Relaxed surfaces of MgCrVO4 (Imma)

Miller indices refer to the conventional cell with roughly a = 5.9 Å, b = 5.9 Å, c = 8.4 Å. A slab's termination, or an adsorbate's site, needn't be the most stable one. Unless it was free, the lattice is the bulk crystal's, which may come from another functional.

A (001) slab (12 Cr, 12 Mg, 48 O and 12 V atoms, net moment 12 μB), relaxed in r2SCAN with the first 30 atoms held:
84
Lattice="5.9425 0 0 0 11.7306 0 0 0 27.1521" pbc="T T F"
Mg 1.478 2.933 11.477
Mg 1.478 8.798 11.477
O 3.077 0 12.413
O 5.814 0 12.417
O 3.077 5.865 12.413
O 5.814 5.865 12.417
V 4.449 1.466 12.512
V 4.449 4.399 12.512
V 4.449 7.332 12.512
V 4.449 10.264 12.512
O 3.085 2.933 12.608
O 5.822 2.933 12.612
O 3.085 8.798 12.608
O 5.822 8.798 12.612
Mg 1.478 0 13.547
Mg 1.478 5.865 13.547
O 4.446 1.601 14.545
O 4.446 4.264 14.545
O 4.446 7.466 14.545
O 4.446 10.13 14.545
Cr 2.962 2.933 14.611
Cr 5.934 2.933 14.611
Cr 2.962 8.798 14.611
Cr 5.934 8.798 14.611
O 1.479 1.601 14.677
O 1.479 4.264 14.677
O 1.479 7.466 14.677
O 1.479 10.13 14.677
Mg 4.446 0 15.675
Mg 4.446 5.865 15.675
O 2.758 2.945 8.24
O 0.186 2.953 8.23
O 0.003 8.782 8.177
O 2.913 8.769 8.179
V 1.466 1.529 8.436
V 1.476 4.343 8.391
O 0.131 6.006 8.424
O 2.833 5.993 8.432
V 1.461 10.16 8.433
O 0.104 11.617 8.426
O 2.836 11.608 8.425
Mg 4.443 7.322 8.459
V 1.469 7.466 8.515
Mg 4.439 10.268 8.45
Mg 4.445 2.918 9.223
O 1.471 1.338 10.349
Cr 2.964 0.003 10.419
Cr 5.921 0.003 10.431
O 1.475 4.524 10.358
Cr 2.973 5.819 10.42
Cr 5.922 5.823 10.433
O 1.481 7.185 10.394
O 1.472 10.412 10.399
O 4.442 10.45 10.443
O 4.443 1.364 10.493
O 4.45 4.496 10.451
O 4.447 7.132 10.475
O 0.032 2.947 16.613
O 0.187 8.807 16.552
V 1.459 1.5 16.75
O 2.81 2.92 16.652
V 1.51 7.343 16.693
O 2.926 8.802 16.699
V 1.527 10.246 16.704
V 1.428 4.353 16.752
O 0.094 5.922 16.784
O 2.81 5.851 16.752
O 0.116 11.654 16.769
O 2.842 11.705 16.761
Mg 4.704 8.785 17.747
Mg 4.443 2.925 17.921
O 1.365 1.197 18.653
O 1.351 4.673 18.721
Cr 2.9 5.842 18.659
Cr 5.821 5.916 18.694
O 1.439 7.271 18.715
Cr 5.832 11.65 18.683
Cr 2.918 11.724 18.66
O 4.412 1.172 18.798
O 4.393 4.674 18.809
O 1.456 10.332 18.793
O 4.216 7.302 18.918
O 4.25 10.288 18.905
Mg 2.618 8.79 19.128

A (110) slab (12 Cr, 12 Mg, 48 O and 12 V atoms, net moment 12 μB), relaxed in r2SCAN:
84
Lattice="8.3496 0 0 -0.0043 8.3947 0 0 0 27.0833" pbc="T T F"
Mg 2.48 5.978 8.124
O 4.065 1.874 8.219
O 0.104 6.118 8.24
O 2.316 8.219 8.23
O 6.503 4.342 8.265
O 2.057 4.074 8.402
O 4.393 6.344 8.371
V 6.459 6.261 8.42
Cr 4.256 8.37 8.449
V 2.191 1.938 8.492
O 0.246 2.194 8.462
Cr 0.044 4.158 8.455
O 6.213 8.206 8.485
Mg 5.292 3.093 9.168
Mg 0.914 7.5 9.372
O 2.266 6.172 10.286
Cr 6.323 0.003 10.438
V 0.041 2.091 10.374
O 2.108 2.16 10.388
O 0.222 4.109 10.356
Cr 2.222 4.16 10.392
V 4.318 6.245 10.393
O 6.307 6.399 10.394
O 4.346 8.299 10.353
O 6.371 2.012 10.483
O 4.196 4.195 10.482
O 8.289 0.123 10.587
Mg 3.254 1.04 11.505
Mg 7.429 5.245 11.479
O 6.449 0.066 12.447
O 0.006 2.017 12.421
O 2.294 4.286 12.382
O 4.181 6.196 12.381
V 2.189 6.297 12.44
Cr 0.083 0.02 12.545
V 6.361 2.107 12.473
Cr 4.301 4.17 12.467
O 4.361 2.193 12.612
O 6.272 4.15 12.58
O 0.209 6.401 12.587
O 2.095 8.301 12.601
Mg 1.187 3.122 13.533
Mg 5.314 7.32 13.552
O 6.293 2.204 14.497
O 4.405 4.104 14.484
Cr 6.422 4.217 14.54
O 2.14 6.39 14.473
O 0.228 8.347 14.505
V 4.313 2.1 14.645
O 0.055 4.263 14.638
V 0.141 6.304 14.612
Cr 2.199 8.367 14.618
O 4.21 0.089 14.702
O 2.32 1.998 14.704
O 6.496 6.214 14.664
Mg 7.423 1.048 15.604
Mg 3.249 5.238 15.579
O 6.565 4.32 16.498
Cr 0.181 4.201 16.647
O 0.131 6.21 16.602
O 2.304 8.392 16.603
V 2.183 2.048 16.692
O 0.195 2.202 16.691
O 2.154 4.102 16.732
V 6.461 6.288 16.71
O 4.393 6.357 16.696
O 6.278 8.306 16.728
Cr 4.278 8.357 16.692
O 4.236 1.975 16.8
Mg 5.587 3.303 17.714
Mg 1.209 7.29 17.918
O 0.288 4.008 18.6
Cr 2.244 4.173 18.636
V 4.311 6.135 18.593
O 6.255 6.391 18.623
Cr 6.455 8.355 18.63
V 0.042 2.064 18.665
O 2.108 2.146 18.714
O 4.443 8.271 18.683
O 0 0.144 18.82
O 6.398 1.92 18.845
O 4.185 4.022 18.855
O 2.437 6.071 18.866
Mg 4.021 1.78 18.961

A (001) slab (6 Cr, 6 Mg, 24 O and 6 V atoms, net moment 7.9 μB), relaxed in r2SCAN with the first 14 atoms held:
42
Lattice="5.8653 0 0 0 5.9425 0 0 0 26.217" pbc="T T F"
O 2.933 0.109 11.477
O 2.933 2.845 11.482
V 1.466 1.481 11.577
V 4.399 1.481 11.577
O 0 0.117 11.673
O 0 2.854 11.677
Mg 2.933 4.453 12.612
O 1.332 1.478 13.61
O 4.534 1.478 13.61
Cr 0 2.965 13.676
O 1.332 4.453 13.742
O 4.534 4.453 13.742
Cr 0 5.937 13.676
Mg 2.933 1.478 14.74
O 0 3.175 7.324
O 0 5.667 7.371
O 2.933 3.197 7.509
V 1.444 4.429 7.538
V 4.422 4.429 7.538
O 2.933 5.723 7.524
Mg 0 1.471 8.281
Cr 2.933 0.014 9.456
O 1.583 1.477 9.537
O 4.283 1.477 9.537
Cr 2.933 2.939 9.488
O 1.61 4.446 9.464
O 4.255 4.446 9.464
Mg 0 4.453 10.566
O 0 3.095 15.631
O 2.933 3.099 15.75
V 1.506 4.409 15.774
V 4.359 4.409 15.774
O 0 5.791 15.837
O 2.933 5.81 15.845
Mg 0 1.689 16.878
Cr 2.933 5.794 17.748
O 1.583 4.325 17.849
O 4.282 4.325 17.849
O 1.526 1.162 18.029
O 4.339 1.162 18.029
Cr 2.933 2.747 18.053
Mg 0 5.462 18.167

A (211) slab (10 Cr, 10 Mg, 40 O and 10 V atoms, net moment 13.1 μB), relaxed in r2SCAN with the first 23 atoms held:
70
Lattice="5.9215 0 0 2.9529 9.8439 0 0 0 26.578" pbc="T T F"
O 2.853 3.605 11.237
O 6.053 3.603 11.219
O 4.435 8.657 11.164
Cr 1.492 2.242 11.769
O 2.853 0.88 12.318
O 6.054 0.878 12.3
O 7.425 5.671 12.373
O 4.436 5.76 12.53
Mg 7.431 7.606 12.714
Cr 2.985 4.484 13.023
V 5.946 4.484 13.023
V 4.461 9.406 13.023
Mg 4.461 1.361 13.332
O 1.533 3.208 13.517
O 4.466 3.297 13.674
O 3.116 8.087 13.728
O 5.837 8.089 13.747
Cr 4.477 6.726 14.278
O 3.117 5.362 14.809
O 5.838 5.364 14.828
O 1.535 0.311 14.883
O 4.468 0.4 15.04
Mg 1.541 2.247 15.224
O 5.862 1.419 7.348
O 3.04 1.444 7.373
O 4.407 6.597 7.465
O 7.397 6.533 7.596
Mg 4.426 8.496 7.854
V 4.449 0.736 7.993
Cr 5.847 5.438 8.13
V 2.996 5.531 8.113
Mg 1.477 2.213 8.24
O 4.335 4.268 8.539
O 1.429 4.171 8.635
O 2.778 8.98 8.739
O 6.068 8.989 8.732
Cr 7.379 7.636 9.277
O 6.009 6.272 9.828
O 4.445 1.225 9.87
O 2.794 6.26 9.88
O 1.44 1.301 10.026
Mg 4.433 3.176 10.16
V 2.951 0.001 10.525
Cr 5.922 0.016 10.505
V 7.378 4.891 10.515
Mg 4.417 6.735 10.855
O 7.432 8.583 11.027
V 4.508 4.05 15.549
V 3.019 8.958 15.528
Cr 5.969 8.961 15.532
Mg 7.454 5.836 15.814
O 4.536 7.669 16.035
O 7.439 7.769 16.133
O 3.16 2.716 16.212
O 5.885 2.677 16.243
Cr 4.518 1.371 16.786
O 6.104 9.837 17.345
O 4.532 4.805 17.425
O 8.804 9.82 17.364
O 1.606 4.821 17.522
Mg 4.494 6.756 17.804
Cr 6.047 3.603 18.027
V 7.447 8.445 17.992
Mg 1.536 0.675 18.139
V 3.097 3.454 18.059
O 4.556 2.371 18.503
O 1.621 2.486 18.696
O 2.838 7.275 18.716
O 6.12 7.321 18.755
Cr 7.419 5.93 19.028

A (121) slab (10 Cr, 10 Mg, 40 O and 10 V atoms, net moment 10 μB), relaxed in r2SCAN with the first 24 atoms held:
70
Lattice="5.9185 0 0 -2.8744 9.7779 0 0 0 27.1988" pbc="T T F"
V 3.07 5.237 11.779
O 1.697 3.839 12.335
O 4.413 3.857 12.336
O 3.124 8.645 12.371
O 0.131 8.706 12.537
Mg 0.088 0.794 12.722
Cr 3.054 2.56 13.043
Cr -1.342 7.449 13.043
V 1.617 7.449 13.043
Mg 0.103 4.326 13.364
O 3.103 6.192 13.548
O 1.695 1.263 13.749
O 0.111 6.253 13.715
O 4.412 1.281 13.751
V 0.164 9.661 14.307
O 3.092 3.29 14.899
O -1.209 8.262 14.863
O 1.507 8.28 14.864
O 0.099 3.352 15.065
Mg 3.1 5.217 15.25
V 1.585 2.094 15.571
Cr 4.545 2.094 15.571
Cr 0.148 6.983 15.571
Mg 3.115 8.749 15.892
O 2.056 3.858 7.195
O 3.075 9.571 7.529
O 0.109 9.7 7.469
Mg 3.031 1.919 7.666
Cr 0.479 3.344 8.033
Cr 1.522 8.498 8.078
V -1.302 8.553 8.054
Mg 2.684 5.274 8.375
O 0.066 7.209 8.372
O 4.724 2.341 8.521
O 3 7.178 8.59
O 1.493 2.037 8.851
V 0.001 0.783 9.249
O 0.254 4.281 9.667
O -1.526 9.185 9.884
O 1.675 9.157 9.851
O 3.066 4.301 10.005
Mg 0.079 6.241 10.1
V 4.583 3.051 10.456
Cr 3.063 7.876 10.518
Cr 1.608 3.015 10.574
Mg 0.087 9.705 10.86
O 0.099 1.789 11.028
O 3.045 1.845 11.192
O -1.47 6.644 11.214
O 1.7 6.589 11.186
O 3.066 0.815 16.085
O -1.182 5.674 16.236
O 0.058 0.889 16.254
O 1.54 5.736 16.307
V 0.192 4.292 16.848
O 4.696 2.895 17.412
O 1.483 2.85 17.51
O 0.167 7.714 17.456
O 3.174 7.786 17.598
Mg 0.034 9.646 17.83
Cr 0.08 1.567 18.021
V -1.267 6.377 18.077
Cr 1.668 6.518 18.133
Mg 3.099 3.549 18.227
O 0.179 5.297 18.569
O 4.559 0.46 18.735
O 3.159 5.374 18.652
O 1.25 0.221 18.844
V 2.807 8.858 19.091
O 2.001 7.608 19.875

A (001) slab (12 Cr, 12 Mg, 48 O and 12 V atoms, net moment 12 μB), relaxed in r2SCAN:
84
Lattice="5.9425 0 0 0 11.7306 0 0 0 27.2836" pbc="T T F"
O 1.481 4.59 7.32
O 1.477 7.121 7.32
O 4.458 4.566 7.515
Cr 0.032 5.854 7.504
Cr 2.937 5.854 7.509
O 4.457 7.144 7.511
Mg 1.483 3.166 8.544
Mg 1.477 8.542 8.548
O 3.097 0.003 9.35
V 4.434 4.343 9.394
O 3.05 5.879 9.414
O 5.785 5.861 9.432
V 4.437 7.399 9.372
O 5.809 11.726 9.351
O 3.102 8.891 9.528
O 5.803 8.901 9.525
V 4.46 1.33 9.564
O 5.831 2.84 9.553
O 3.096 2.869 9.557
V 4.451 10.432 9.594
Mg 1.481 0.007 10.442
Mg 1.462 5.853 10.53
O 4.447 7.491 11.442
O 4.45 1.586 11.526
Cr 5.936 2.905 11.544
O 4.453 4.235 11.463
Cr 2.956 8.805 11.533
Cr 5.934 8.807 11.52
O 4.446 10.149 11.519
O 1.482 1.585 11.617
Cr 2.965 2.906 11.568
O 1.478 4.244 11.632
O 1.471 7.499 11.556
O 1.477 10.158 11.634
Mg 4.437 5.862 12.561
Mg 4.445 0.01 12.669
O 0.114 8.793 13.52
O 2.846 8.779 13.517
O 0.114 2.923 13.569
O 2.86 2.912 13.567
V 1.475 4.399 13.642
V 1.472 7.331 13.623
V 1.475 10.264 13.642
V 1.479 1.467 13.66
O 0.09 5.886 13.716
O 2.836 5.875 13.715
O 0.104 0.019 13.766
O 2.837 0.005 13.764
Mg 4.448 8.788 14.614
Mg 4.456 2.936 14.723
O 1.473 10.371 15.65
O 1.479 1.299 15.728
O 1.472 4.554 15.651
Cr 2.957 5.893 15.74
Cr 5.928 5.892 15.716
O 1.469 7.213 15.667
O 4.446 1.307 15.841
O 4.44 4.563 15.821
O 4.443 7.212 15.758
O 4.447 10.379 15.764
Cr 2.959 11.721 15.764
Cr 5.937 11.723 15.75
Mg 1.489 2.945 16.753
Mg 1.469 8.791 16.841
O 5.797 5.929 17.727
O 3.062 5.958 17.731
V 4.433 7.468 17.72
V 4.441 10.096 17.689
O 3.09 11.628 17.758
O 5.791 11.637 17.756
V 4.456 1.399 17.912
O 3.108 2.937 17.852
O 5.843 2.919 17.869
V 4.459 4.455 17.889
O 3.084 8.803 17.933
O 5.796 8.795 17.933
Mg 1.473 0.256 18.736
Mg 1.468 5.632 18.74
O 4.435 1.654 19.773
Cr 0.013 2.944 19.775
Cr 2.919 2.944 19.78
O 4.434 4.232 19.768
O 1.473 1.677 19.963
O 1.469 4.208 19.963
